Relaxed structures from a DFT study of an O vacancy near the interface of SiO2 on Si(111)

They can include metastable forms and reference structures, such as a clean host or a free molecule. Learned potentials proposed many of the starting structures, and made any amorphous part.

A periodic cell (H6O84Si182, charge +1, net moment 1 μB), relaxed in HSE06:
272
Lattice="11.5491 0 0 0 13.3358 0 -0.2515 0.7446 30.4363" pbc="T T T"
Si 7.567 0.214 0.581
Si 9.532 3.592 0.581
Si 1.959 3.413 0.7
Si 0.036 6.868 0.741
Si 9.519 10.179 0.696
Si 1.833 10.255 0.745
Si 5.576 10.292 0.738
Si 11.419 0.227 0.752
Si 3.771 0.365 0.763
Si 5.673 3.584 0.816
Si 3.761 6.92 0.763
Si 7.616 6.859 0.884
Si 7.634 2.443 1.409
Si 11.458 2.477 1.431
Si 9.483 12.429 1.428
Si 1.903 5.681 1.476
Si 9.607 5.784 1.485
Si 7.546 9.143 1.453
Si 11.469 9.109 1.489
Si 1.848 12.497 1.459
Si 5.662 12.503 1.485
Si 5.664 5.796 1.588
Si 3.72 9.13 1.568
Si 3.816 2.477 1.73
Si 7.636 2.457 3.793
Si 11.467 2.482 3.811
Si 1.871 5.755 3.843
Si 9.58 5.79 3.841
Si 7.594 9.145 3.824
Si 11.462 9.127 3.84
Si 1.845 12.484 3.824
Si 5.682 12.489 3.847
Si 9.515 12.461 3.799
Si 5.682 5.804 3.919
Si 3.758 9.137 3.902
Si 3.783 2.474 4.025
Si 9.548 1.349 4.596
Si 7.638 4.683 4.602
Si 11.485 4.683 4.645
Si 1.831 7.996 4.618
Si 9.527 8.025 4.609
Si 3.757 11.375 4.642
Si 7.603 11.361 4.621
Si 11.456 11.365 4.589
Si 1.818 1.354 4.654
Si 5.731 1.355 4.668
Si 3.774 4.703 4.724
Si 5.69 8.035 4.663
Si 1.831 1.358 7.009
Si 5.722 1.358 7.012
Si 9.551 1.363 6.964
Si 7.641 4.698 6.96
Si 11.484 4.699 6.994
Si 1.844 8.019 6.972
Si 5.704 8.041 7.012
Si 9.543 8.033 6.976
Si 3.768 11.376 6.998
Si 7.623 11.366 6.978
Si 11.463 11.372 6.951
Si 3.78 4.707 7.051
Si 1.829 10.249 7.739
Si 7.639 0.244 7.775
Si 11.455 0.244 7.779
Si 3.773 0.263 7.782
Si 1.847 3.585 7.785
Si 5.726 3.59 7.764
Si 9.554 3.588 7.752
Si 3.771 6.935 7.787
Si 7.626 6.916 7.775
Si 11.471 6.925 7.768
Si 5.698 10.268 7.778
Si 9.55 10.259 7.759
Si 3.778 0.272 10.144
Si 7.634 0.252 10.125
Si 11.458 0.253 10.137
Si 1.858 3.598 10.128
Si 5.74 3.597 10.108
Si 9.561 3.607 10.104
Si -0.059 6.938 10.126
Si 3.781 6.935 10.131
Si 7.633 6.927 10.138
Si 1.829 10.252 10.096
Si 5.707 10.275 10.132
Si 9.56 10.272 10.122
Si -0.078 2.491 10.883
Si 3.805 2.519 10.883
Si 7.658 2.472 10.893
Si 1.862 5.817 10.916
Si 5.697 5.809 10.908
Si 9.572 5.831 10.905
Si -0.086 9.15 10.941
Si 3.764 9.166 10.873
Si 7.641 9.16 10.899
Si 1.842 12.467 10.881
Si 5.703 12.494 10.928
Si 9.534 12.484 10.948
Si -0.06 2.506 13.225
Si 7.684 2.475 13.241
Si 3.827 2.557 13.227
Si 3.763 9.173 13.211
Si 1.84 12.461 13.228
Si 1.88 5.822 13.275
Si 5.698 5.806 13.265
Si 9.598 5.848 13.259
Si -0.094 9.154 13.318
Si 7.652 9.166 13.253
Si 5.699 12.507 13.291
Si 9.517 12.502 13.317
Si 1.9 1.387 13.844
Si 7.673 4.709 13.94
Si 5.699 8.059 13.92
Si 5.726 1.426 14.015
Si 1.867 8.045 14.031
Si 3.767 11.372 14.038
Si 9.607 1.4 14.107
Si -0.041 4.712 14.058
Si 9.525 8.04 14.148
Si -0.111 11.396 14.064
Si 7.591 11.36 14.118
Si 3.777 4.741 14.172
Si 1.973 1.382 16.13
Si 5.702 8.069 16.231
Si 7.713 4.694 16.253
Si 5.753 1.454 16.358
Si 0.001 4.726 16.42
Si 1.888 8.052 16.377
Si 3.732 11.366 16.395
Si 11.389 11.408 16.424
Si 9.678 1.428 16.498
Si 7.541 11.342 16.507
Si 3.791 4.76 16.612
Si 9.496 8.011 16.557
Si 3.84 13.616 17.032
Si 7.67 13.641 17.043
Si 7.472 6.844 17.129
Si 1.749 10.274 17.093
Si 0.151 13.649 17.11
Si 1.86 3.47 17.186
Si 5.818 3.691 17.17
Si 9.618 3.694 17.247
Si -0.026 6.963 17.188
Si 5.566 10.176 17.248
Si 3.859 7.079 17.268
Si 9.476 10.258 17.299
H 3.776 13.669 18.515
O 6.927 6.555 18.683
O 1.538 10.225 18.723
O 0.698 13.787 18.694
O 7.523 13.77 18.672
O 1.662 2.981 18.78
O 6.111 3.966 18.79
O 9.679 3.906 18.894
O 4.111 7.487 18.875
O 5.293 9.867 18.875
O 9.449 10.227 18.961
Si 0.199 6.783 19.511
Si 1.331 1.631 19.603
Si 6.558 5.284 19.631
H 1.231 5.771 19.845
Si 4.552 8.752 19.815
O 10.301 6.233 20.076
Si 8.003 13.443 20.135
Si 9.494 4.822 20.224
Si 1.623 9.548 20.166
O 0.717 8.179 20.258
O 9.458 0.708 20.426
O 2.703 1.188 20.432
Si 8.864 10.508 20.432
O 7.989 11.873 20.445
O 7.908 5.009 20.47
O 3.175 9.26 20.499
O 5.308 5.571 20.639
O 0.241 1.873 20.772
O 7.896 9.349 20.973
O 6.889 0.856 21.052
O 5.514 8.458 21.113
O 1.115 10.622 21.248
Si 10.671 0.932 21.462
O 10.039 4.078 21.533
O 10.061 10.616 21.487
O 11.326 12.859 21.866
Si 2.957 1.55 21.967
H 1.211 7.337 22.007
Si 6.682 9.156 22.012
Si -0.13 11.256 22.042
Si 5.097 5.669 22.231
O 2.385 3.002 22.32
Si 6.195 0.987 22.443
O 4.616 1.701 22.397
O 10.119 1.761 22.739
O 1.209 6.681 22.708
O 6.179 10.549 22.669
O 6.547 5.996 22.819
O 3.864 6.569 22.777
O 4.815 4.201 22.855
Si 10.242 3.372 22.954
O 2.442 13.79 23.012
O 6.698 2.251 23.332
O 7.192 8.358 23.332
O 6.005 13.009 23.251
O 0.145 3.734 23.527
Si 5.24 2.904 23.598
Si 2.481 6.383 23.643
O 0.027 10.884 23.587
Si 1.701 3.509 23.719
Si 6.091 11.545 23.921
Si 7.026 6.922 24.037
O 9.203 3.862 24.065
O 2.408 4.857 24.17
Si 2.022 0.752 24.573
O 8.392 6.321 24.678
O 0.523 13.594 24.739
O 2.023 2.349 24.797
O 4.761 11.345 24.779
O 7.358 11.586 24.916
O 2.39 7.215 25.023
Si 0.706 10.591 25.011
O 2.28 10.934 25.011
H 9.687 12.975 24.989
O 4.732 2.692 25.075
O 5.82 6.886 25.127
Si 8.512 4.76 25.213
O 0.578 9.039 25.344
O 3.108 13.352 25.508
Si 3.48 11.775 25.655
Si 10.942 12.985 25.732
Si 1.452 7.936 26.121
O -0.037 11.511 26.107
Si 7.557 11.937 26.493
O 5.574 4.605 26.555
O 9.31 4.669 26.625
Si 5.682 6.212 26.597
Si 4.928 3.139 26.654
O 7.57 13.52 26.792
O 8.956 11.279 26.949
O 0.335 7.095 26.96
O 10.828 13.905 27.034
O 2.458 8.549 27.231
O 3.771 11.487 27.214
O 7.061 6.588 27.315
O 4.372 6.737 27.343
O 6.362 11.293 27.327
O 5.871 2.062 27.363
O 3.552 3.18 27.465
O 8.39 2.497 27.699
Si 7.256 1.382 27.835
O 10.608 9.299 27.825
O 1.521 1.658 27.948
O 10.914 3.06 27.918
Si 9.436 3.695 27.918
O 8.017 9.067 27.892
O 4.895 9.21 27.919
Si 3.771 8.062 28.034
Si 9.237 10.131 28.049
Si 5.01 10.812 28.02
Si -0.075 1.56 28.116
Si 10.911 7.72 28.104
O 9.486 6.964 28.172
Si 7.964 7.495 28.266
Si 2.663 2.553 28.661
O 7.187 0.867 29.362
O 9.184 4.389 29.357
O 11.076 0.959 29.546
O 2.004 3.76 29.538
O 0.045 7.564 29.548
O 9.251 10.85 29.485
O 3.527 1.537 29.589
O 3.433 7.732 29.559
O 5.045 11.24 29.558
O 7.285 7.363 29.701
H 1.619 10.959 29.69
H 5.281 4.345 29.765

A periodic cell (H6O84Si182), relaxed in HSE06:
272
Lattice="11.5491 0 0 0 13.3358 0 -0.2515 0.7446 30.4363" pbc="T T T"
Si 9.495 3.611 0.516
Si 7.562 0.174 0.696
Si 11.431 0.309 0.669
Si 1.943 3.474 0.736
Si 3.708 6.93 0.742
Si 11.525 6.884 0.707
Si 1.826 10.277 0.725
Si 5.584 10.338 0.686
Si 9.579 10.269 0.682
Si 3.745 0.4 0.77
Si 5.646 3.596 0.831
Si 7.587 6.847 0.816
Si 7.571 9.166 1.331
Si 7.616 2.452 1.393
Si 11.432 2.527 1.417
Si 1.82 12.524 1.432
Si 1.851 5.727 1.489
Si 9.566 5.788 1.47
Si 11.47 9.122 1.484
Si 3.729 9.154 1.515
Si 5.62 12.516 1.532
Si 9.533 12.485 1.469
Si 5.628 5.821 1.567
Si 3.789 2.501 1.757
Si 7.595 9.155 3.738
Si 7.622 2.467 3.783
Si 11.445 2.5 3.801
Si 9.555 5.794 3.828
Si 11.455 9.133 3.835
Si 1.823 12.498 3.807
Si 9.532 12.484 3.825
Si 1.839 5.776 3.851
Si 5.66 5.823 3.901
Si 3.751 9.15 3.862
Si 5.655 12.492 3.877
Si 3.766 2.484 4.045
Si 9.534 1.371 4.608
Si 7.612 4.693 4.594
Si 11.458 4.694 4.647
Si 1.828 8.014 4.614
Si 9.509 8.035 4.585
Si 5.691 8.059 4.626
Si 3.728 11.377 4.643
Si 7.6 11.361 4.592
Si 11.454 11.367 4.604
Si 1.794 1.364 4.653
Si 5.718 1.364 4.676
Si 3.752 4.721 4.719
Si 1.809 1.357 7.011
Si 5.707 1.359 7.019
Si 9.533 1.368 6.971
Si 3.76 4.712 7.047
Si 7.617 4.703 6.955
Si 11.461 4.7 6.995
Si 1.834 8.024 6.969
Si 9.523 8.035 6.959
Si 5.693 8.05 6.984
Si 3.744 11.372 7
Si 7.611 11.358 6.959
Si 11.453 11.367 6.965
Si 7.623 0.236 7.771
Si 11.435 0.241 7.787
Si 3.755 0.261 7.785
Si 1.827 3.585 7.785
Si 5.704 3.593 7.766
Si 9.529 3.591 7.755
Si 3.763 6.94 7.779
Si 7.606 6.923 7.768
Si 11.454 6.929 7.759
Si 1.814 10.243 7.76
Si 5.683 10.268 7.771
Si 9.532 10.254 7.763
Si 1.835 3.587 10.131
Si 5.718 3.591 10.11
Si 9.536 3.597 10.105
Si -0.079 6.93 10.12
Si 3.767 6.928 10.126
Si 7.61 6.926 10.135
Si 1.812 10.236 10.114
Si 5.689 10.264 10.13
Si 9.54 10.258 10.132
Si 7.616 13.571 10.124
Si 11.435 13.576 10.146
Si 3.759 0.26 10.151
Si 3.785 2.51 10.889
Si 7.633 2.458 10.892
Si 11.444 2.478 10.888
Si 1.846 5.809 10.912
Si 5.679 5.802 10.914
Si 9.548 5.823 10.894
Si 3.752 9.151 10.887
Si 7.618 9.155 10.92
Si 1.821 12.453 10.89
Si 5.687 12.477 10.936
Si 11.442 9.134 10.956
Si 9.512 12.469 10.963
Si -0.093 2.481 13.231
Si 3.807 2.537 13.234
Si 7.656 2.453 13.242
Si 9.569 5.828 13.243
Si 3.75 9.147 13.228
Si 1.815 12.437 13.236
Si 1.862 5.804 13.274
Si 5.678 5.789 13.273
Si 11.433 9.126 13.337
Si 7.627 9.157 13.282
Si 5.686 12.477 13.302
Si 9.49 12.479 13.336
Si 1.875 1.366 13.839
Si 7.651 4.687 13.944
Si 5.704 1.395 14.018
Si -0.07 4.696 14.036
Si 5.684 8.035 13.958
Si 3.747 11.35 14.043
Si 9.569 1.377 14.124
Si 1.852 8.02 14.052
Si 11.414 11.368 14.08
Si 3.758 4.723 14.183
Si 9.494 8.007 14.155
Si 7.573 11.347 14.18
Si 1.931 1.351 16.119
Si 7.684 4.648 16.258
Si 5.687 8.036 16.277
Si 5.711 1.402 16.358
Si -0.034 4.707 16.388
Si 1.875 8.018 16.403
Si 3.712 11.336 16.396
Si 11.357 11.367 16.441
Si 9.617 1.395 16.518
Si 3.771 4.735 16.627
Si 9.452 7.947 16.559
Si 7.529 11.33 16.594
Si 3.791 13.583 17.033
Si 1.817 3.457 17.149
Si 1.732 10.246 17.096
Si 0.095 13.624 17.092
Si 5.79 3.627 17.159
Si 7.427 6.769 17.189
Si -0.055 6.929 17.18
Si 7.611 13.637 17.155
Si 9.602 3.663 17.252
Si 3.85 7.051 17.323
Si 5.545 10.154 17.277
Si 9.462 10.176 17.328
H 3.734 13.638 18.513
O 0.633 0.457 18.655
O 1.556 3.007 18.729
O 6.88 6.426 18.733
O 1.547 10.204 18.726
O 7.425 0.516 18.774
O 6.124 3.841 18.767
O 9.692 3.875 18.892
O 4.138 7.452 18.926
O 5.25 9.853 18.893
O 9.492 10.007 18.98
Si 0.147 6.75 19.505
Si 1.255 1.651 19.565
Si 6.53 5.128 19.674
H 1.162 5.729 19.853
Si 4.547 8.739 19.866
O 10.231 6.224 20.043
Si 9.493 4.778 20.235
O 0.681 8.149 20.224
Si 1.601 9.509 20.164
O 7.927 11.719 20.181
Si 8.017 13.327 20.164
O 2.606 1.186 20.321
O 9.554 13.78 20.306
Si 8.861 10.424 20.411
O 7.9 4.871 20.491
O 3.142 9.203 20.52
O 0.147 1.911 20.703
O 5.266 5.291 20.69
O 7.964 9.269 21.083
O 5.516 8.531 21.164
O 1.086 10.571 21.245
O 7.189 0.629 21.355
Si 10.666 0.873 21.389
O 10.113 4.108 21.546
O 10.032 10.74 21.452
O 4.785 1.584 21.693
Si 3.181 1.573 21.777
O -0.096 12.886 21.859
H 1.243 7.311 21.951
Si -0.124 11.283 22.022
Si 6.697 9.193 22.087
O 2.609 3.032 22.213
Si 5.134 5.507 22.293
Si 6.1 1.032 22.442
O 10.021 1.703 22.618
O 6.536 6.226 22.613
O 6.29 10.665 22.625
O 3.838 6.393 22.728
O 1.199 6.685 22.676
Si 10.33 3.277 22.904
O 2.682 13.838 22.891
O 5.202 4.174 23.205
O 5.693 13.09 23.314
O 6.769 2.136 23.404
O 0.288 3.426 23.412
O 7.105 8.442 23.493
Si 1.872 3.42 23.614
Si 2.462 6.335 23.613
O -0.004 10.896 23.566
Si 6.053 11.641 23.886
Si 6.932 6.915 24.001
O 9.381 3.816 24.076
Si 6.224 3.417 24.233
O 2.334 4.836 24.165
Si 2.256 0.746 24.441
O 8.209 6.14 24.639
O 0.734 13.619 24.644
O 2.314 2.33 24.723
O 4.8 11.157 24.772
O 7.337 11.754 24.878
H 9.838 13.136 24.9
Si 8.269 4.529 24.995
O 5.686 6.669 25.031
O 2.36 7.22 24.975
Si 0.702 10.624 24.979
O 2.285 10.913 24.957
O 0.543 9.074 25.321
O 5.262 2.873 25.432
O 3.27 13.29 25.411
Si 3.527 11.704 25.593
Si 11.104 13.106 25.629
Si 1.427 7.958 26.067
O -0.002 11.597 26.059
Si 7.498 11.95 26.477
O 8.747 4.387 26.56
Si 5.678 6.357 26.626
O 10.989 0.693 26.933
O 0.308 7.13 26.923
O 8.914 11.317 26.94
O 7.383 13.508 26.89
Si 5.181 3.317 26.979
O 5.852 4.799 27.008
O 6.945 7.2 27.118
O 2.41 8.594 27.193
O 6.341 11.156 27.242
O 3.753 11.451 27.176
O 4.297 6.803 27.294
O 3.706 3.356 27.605
O 10.883 3.223 27.738
O 6.017 2.257 27.849
O 10.608 9.369 27.793
O 1.565 1.906 27.871
Si 9.322 3.628 27.875
Si 7.285 1.291 28.048
Si -0.029 1.751 28.009
O 8.593 2.201 27.986
O 9.407 7.049 27.975
Si 10.856 7.769 28.029
Si 3.68 8.081 28.044
Si 4.987 10.818 28.012
O 4.81 9.222 28.089
Si 9.314 10.29 28.119
Si 7.937 7.659 28.271
O 8.078 9.264 28.343
Si 2.709 2.695 28.684
O 9.134 4.415 29.291
O 11.14 1.165 29.467
O -0.089 7.563 29.508
O 3.29 7.667 29.542
O 9.511 11.128 29.48
O 5.068 11.372 29.517
O 7.203 13.96 29.51
O 3.474 1.594 29.61
O 2.022 3.873 29.58
O 7.278 7.189 29.653
H 1.591 10.979 29.67
H 5.232 4.36 29.789

A periodic cell (H6O85Si182), relaxed in r2SCAN:
273
Lattice="11.5491 0 0 0 13.3358 0 -0.2515 0.7446 30.4363" pbc="T T T"
Si 7.591 0.203 0.643
Si 9.517 3.628 0.556
Si 11.416 0.286 0.685
Si 1.934 3.454 0.731
Si 0.009 6.9 0.724
Si 3.729 6.935 0.73
Si 1.831 10.277 0.711
Si 5.585 10.336 0.685
Si 9.566 10.264 0.664
Si 3.759 0.391 0.772
Si 5.65 3.601 0.809
Si 7.594 6.854 0.84
Si 7.569 9.169 1.34
Si 7.622 2.464 1.388
Si 11.435 2.511 1.431
Si 1.827 12.523 1.426
Si 1.874 5.719 1.482
Si 9.588 5.81 1.479
Si 11.47 9.138 1.478
Si 3.73 9.155 1.514
Si 5.651 12.526 1.499
Si 9.52 12.474 1.473
Si 5.635 5.819 1.573
Si 3.797 2.502 1.745
Si 7.596 9.161 3.746
Si 7.623 2.474 3.781
Si 11.45 2.496 3.812
Si 1.851 5.776 3.847
Si 9.565 5.806 3.835
Si 11.456 9.144 3.832
Si 1.827 12.5 3.803
Si 9.527 12.482 3.828
Si 5.663 5.823 3.906
Si 3.753 9.154 3.86
Si 5.67 12.501 3.854
Si 3.77 2.49 4.036
Si 9.533 1.372 4.608
Si 7.619 4.699 4.596
Si 11.467 4.697 4.646
Si 1.828 8.018 4.609
Si 9.513 8.044 4.59
Si 5.69 8.06 4.627
Si 3.739 11.386 4.63
Si 7.598 11.365 4.599
Si 11.456 11.374 4.605
Si 1.803 1.365 4.655
Si 5.721 1.369 4.672
Si 3.757 4.721 4.725
Si 1.813 1.361 7.014
Si 5.708 1.365 7.017
Si 9.533 1.371 6.973
Si 7.62 4.709 6.959
Si 11.466 4.704 6.995
Si 1.834 8.03 6.966
Si 9.525 8.043 6.965
Si 5.693 8.055 6.986
Si 3.75 11.38 6.992
Si 7.61 11.364 6.965
Si 11.454 11.374 6.967
Si 3.761 4.715 7.053
Si 7.622 0.242 7.777
Si 11.436 0.248 7.791
Si 3.759 0.266 7.79
Si 1.828 3.589 7.792
Si 5.706 3.598 7.77
Si 9.532 3.595 7.757
Si 3.762 6.945 7.78
Si 7.606 6.93 7.773
Si 11.456 6.934 7.76
Si 1.818 10.252 7.754
Si 5.682 10.274 7.774
Si 9.533 10.262 7.767
Si 1.834 3.593 10.139
Si 5.716 3.598 10.116
Si 9.536 3.602 10.108
Si -0.079 6.936 10.122
Si 3.765 6.935 10.129
Si 7.608 6.935 10.142
Si 1.815 10.245 10.111
Si 5.689 10.272 10.134
Si 9.538 10.268 10.137
Si 7.615 13.579 10.13
Si 11.435 0.248 10.152
Si 3.762 0.266 10.158
Si 3.783 2.516 10.899
Si 7.63 2.467 10.898
Si 11.442 2.485 10.899
Si 1.845 5.816 10.918
Si 5.676 5.809 10.921
Si 9.546 5.828 10.894
Si 3.751 9.16 10.889
Si 7.615 9.165 10.928
Si 1.821 12.461 10.894
Si 5.689 12.484 10.947
Si 11.444 9.143 10.951
Si 9.509 12.478 10.972
Si -0.098 2.488 13.244
Si 3.801 2.543 13.247
Si 7.647 2.463 13.248
Si 9.566 5.833 13.243
Si 3.748 9.158 13.231
Si 1.815 12.446 13.241
Si 1.861 5.813 13.281
Si 5.673 5.799 13.283
Si 11.434 9.135 13.331
Si 7.622 9.171 13.293
Si 5.689 12.486 13.318
Si 9.486 12.487 13.348
Si 1.869 1.373 13.857
Si 5.699 1.404 14.035
Si -0.072 4.706 14.043
Si 7.647 4.697 13.951
Si 5.678 8.046 13.967
Si 3.746 11.36 14.049
Si 9.556 1.387 14.132
Si 1.85 8.033 14.054
Si 9.494 8.014 14.142
Si 11.412 11.373 14.08
Si 3.752 4.73 14.197
Si 7.574 11.357 14.211
Si 1.911 1.353 16.141
Si 7.677 4.662 16.266
Si 5.678 8.049 16.286
Si 5.697 1.417 16.377
Si -0.038 4.723 16.395
Si 1.873 8.037 16.405
Si 3.717 11.349 16.402
Si 11.357 11.369 16.439
Si 9.589 1.411 16.526
Si 9.456 7.954 16.54
Si 3.756 4.739 16.647
Si 7.535 11.34 16.641
Si 1.74 10.266 17.105
Si 0.053 13.627 17.086
Si 3.78 13.593 17.052
Si 1.796 3.459 17.169
Si 5.783 3.645 17.174
Si 7.431 6.793 17.179
Si -0.054 6.949 17.181
Si 7.589 13.656 17.195
Si 9.598 3.68 17.259
Si 3.836 7.057 17.328
Si 5.541 10.164 17.299
Si 9.48 10.166 17.333
H 3.734 13.635 18.531
O 0.533 0.456 18.667
O 1.508 3.002 18.747
O 6.894 6.473 18.733
O 1.572 10.241 18.738
O 7.4 0.559 18.819
O 6.123 3.876 18.782
O 9.707 3.899 18.9
O 4.101 7.456 18.936
O 5.227 9.86 18.914
O 9.566 9.931 18.981
Si 0.135 6.801 19.507
Si 1.18 1.641 19.568
Si 6.54 5.175 19.671
H 1.144 5.777 19.873
Si 4.523 8.737 19.879
O 10.208 6.284 20.027
O 7.968 11.673 20.043
Si 9.498 4.823 20.23
O 0.658 8.201 20.236
Si 1.593 9.553 20.183
Si 8.012 13.28 20.167
O 2.521 1.104 20.288
Si 8.887 10.388 20.38
O 9.522 13.797 20.363
O 7.905 4.899 20.49
O 3.128 9.214 20.558
O 0.104 1.928 20.732
O 5.282 5.388 20.679
O 7.964 9.253 21.057
O 5.513 8.494 21.157
O 1.074 10.638 21.245
O 7.179 13.749 21.433
Si 10.62 0.912 21.453
O 4.759 1.398 21.547
O 10.142 4.18 21.541
O 10.013 10.762 21.454
Si 3.161 1.476 21.717
H 1.307 7.305 21.95
O -0.153 12.923 21.949
Si -0.149 11.311 22.045
Si 6.693 9.18 22.062
O 2.714 2.972 22.158
Si 5.165 5.537 22.289
Si 6.018 0.885 22.407
O 6.286 10.658 22.59
O 9.993 1.8 22.661
O 6.615 6.128 22.673
O 1.256 6.667 22.667
O 3.911 6.468 22.759
Si 10.427 3.362 22.892
O 2.646 13.78 22.864
O 5.098 4.13 23.085
O 0.419 3.411 23.278
O 5.55 13.011 23.343
O 6.608 2.038 23.354
O 7.074 8.436 23.469
Si 1.985 3.392 23.553
Si 2.519 6.332 23.615
O -0.028 10.871 23.578
Si 6.02 11.58 23.89
Si 7 6.915 24.017
Si 5.985 3.289 24.139
O 9.682 4.035 24.139
O 2.444 4.809 24.117
Si 2.263 0.709 24.426
O 8.398 6.353 24.637
O 2.355 2.297 24.683
O 0.736 13.618 24.679
O 7.207 4.083 24.801
O 4.804 11.043 24.801
O 2.279 10.882 24.938
O 7.322 11.748 24.852
H 9.846 13.079 24.865
O 2.374 7.181 24.997
Si 0.695 10.596 24.985
Si 8.626 4.79 25.068
O 5.767 6.627 25.054
O 0.547 9.043 25.328
O 5.026 2.833 25.356
O 3.292 13.242 25.377
Si 3.528 11.653 25.586
Si 11.089 13.077 25.631
Si 1.452 7.943 26.082
O 0.008 11.576 26.074
Si 7.527 11.979 26.445
O 9.063 4.675 26.622
Si 5.709 6.266 26.638
O 7.509 13.548 26.828
O 10.905 0.666 26.932
Si 5.071 3.243 26.92
O 8.929 11.298 26.892
O 5.777 4.701 27.026
O 0.336 7.124 26.956
O 7.02 7.024 27.158
O 2.456 8.597 27.181
O 3.742 11.423 27.177
O 4.341 6.79 27.284
O 6.35 11.259 27.258
O 3.608 3.309 27.576
O 5.894 2.121 27.731
O 8.461 2.426 27.806
O 10.911 3.176 27.814
O 10.62 9.373 27.799
O 1.534 1.771 27.916
Si 9.393 3.729 27.893
Si 7.288 1.352 27.954
Si -0.066 1.675 28.037
Si 3.739 8.083 28.02
O 4.886 9.216 28.035
Si 5.006 10.825 27.999
O 9.456 7.051 28.088
Si 10.898 7.782 28.067
Si 9.298 10.273 28.086
Si 7.957 7.625 28.291
O 8.055 9.238 28.25
Si 2.665 2.63 28.685
O 9.188 4.452 29.334
O 7.306 0.722 29.441
O 11.051 1.084 29.479
O 0.002 7.603 29.529
O 3.345 7.691 29.526
O 9.454 11.113 29.455
O 5.055 11.357 29.515
O 3.492 1.573 29.607
O 1.967 3.812 29.573
O 7.262 7.216 29.675
H 1.598 10.976 29.655
H 5.234 4.363 29.764
